Relaxed crystal structures

SrS3 (Aea2), relaxed in HSEsol:
{"group": "Aea2", "cell": {"a": 6.79, "b": 8.064, "c": 7.068}, "sites": [["Sr", "4a", 0, 0, 0], ["S", "4a", 0, 0, 0.4633], ["S", "8b", 0.1394, 0.1661, 0.6399]]}
